Relaxed crystal structures

Y2Mo3O12 (C2/c), relaxed in r2SCAN:
{"group": "C2/c", "cell": {"a": 7.498, "b": 11.298, "c": 11.36, "beta": 109.1}, "sites": [["Y", "8f", 0.1667, 0.1229, 0.0907], ["Mo", "4e", 0, 0.8707, 0.25], ["Mo", "8f", 0.1487, 0.3886, 0.5598], ["O", "8f", 0.0523, 0.4622, 0.9144], ["O", "8f", 0.0526, 0.2823, 0.4462], ["O", "8f", 0.1282, 0.2079, 0.8907], ["O", "8f", 0.1368, 0.0454, 0.4569], ["O", "8f", 0.1699, 0.04, 0.7199], ["O", "8f", 0.2637, 0.1861, 0.296]]}

Ac2Mo3O12 (C2/c), relaxed in r2SCAN:
{"group": "C2/c", "cell": {"a": 7.747, "b": 12.255, "c": 12.292, "beta": 108.28}, "sites": [["Ac", "8f", 0.1718, 0.1235, 0.0921], ["Mo", "4e", 0, 0.8751, 0.25], ["Mo", "8f", 0.1671, 0.3702, 0.5741], ["O", "8f", 0.0096, 0.4449, 0.8999], ["O", "8f", 0.0634, 0.2757, 0.4653], ["O", "8f", 0.1185, 0.2025, 0.8758], ["O", "8f", 0.1624, 0.0462, 0.4597], ["O", "8f", 0.1571, 0.0409, 0.7157], ["O", "8f", 0.2272, 0.1956, 0.2946]]}

Sc2Mo3O12 (R-3c), relaxed in r2SCAN:
{"group": "R-3c", "cell": {"a": 9.551, "c": 24.718}, "sites": [["Sc", "12c", 0, 0, 0.1423], ["Mo", "18e", 0.2805, 0, 0.25], ["O", "36f", 0.154, 0.9608, 0.1935], ["O", "36f", 0.1952, 0.1627, 0.0961]]}

Y2Mo3O12 (R-3c), relaxed in r2SCAN:
{"group": "R-3c", "cell": {"a": 9.975, "c": 25.748}, "sites": [["Y", "12c", 0, 0, 0.1419], ["Mo", "18e", 0.2791, 0, 0.25], ["O", "36f", 0.1581, 0.9628, 0.1957], ["O", "36f", 0.2044, 0.1703, 0.0958]]}

Y2Mo3O12 (R-3c), relaxed in r2SCAN0:
{"group": "R-3c", "cell": {"a": 9.922, "c": 25.622}, "sites": [["Y", "12c", 0, 0, 0.142], ["Mo", "18e", 0.2791, 0, 0.25], ["O", "36f", 0.1584, 0.9628, 0.196], ["O", "36f", 0.2054, 0.1711, 0.0959]]}

La2Mo3O12 (P-421m), relaxed in r2SCAN:
{"group": "P-42_1m", "cell": {"a": 7.67, "c": 10.978}, "sites": [["La", "4e", 0.1911, 0.6911, 0.262], ["Mo", "4e", 0.2101, 0.7101, 0.6447], ["Mo", "2a", 0, 0, 0], ["O", "4e", 0.1984, 0.6984, 0.4854], ["O", "4e", 0.3701, 0.8701, 0.6887], ["O", "8f", 0.2739, 0.5065, 0.7025], ["O", "8f", 0.0419, 0.8174, 0.0931]]}

Sc2Mo3O12 (P-421m), relaxed in r2SCAN:
{"group": "P-42_1m", "cell": {"a": 7.103, "c": 10.147}, "sites": [["Sc", "4e", 0.1834, 0.6834, 0.2606], ["Mo", "4e", 0.2045, 0.7045, 0.6442], ["Mo", "2a", 0, 0, 0], ["O", "4e", 0.1912, 0.6912, 0.4716], ["O", "4e", 0.3765, 0.8765, 0.6926], ["O", "8f", 0.2771, 0.4862, 0.7066], ["O", "8f", 0.0416, 0.8021, 0.1004]]}

La2Mo3S12 (P-421m), relaxed in r2SCAN:
{"group": "P-42_1m", "cell": {"a": 9.136, "c": 13.232}, "sites": [["La", "4e", 0.187, 0.687, 0.2603], ["Mo", "4e", 0.2109, 0.7109, 0.6455], ["Mo", "2a", 0, 0, 0], ["S", "4e", 0.2001, 0.7001, 0.4826], ["S", "4e", 0.3793, 0.8793, 0.6883], ["S", "8f", 0.2812, 0.5049, 0.7096], ["S", "8f", 0.0201, 0.8041, 0.0936]]}
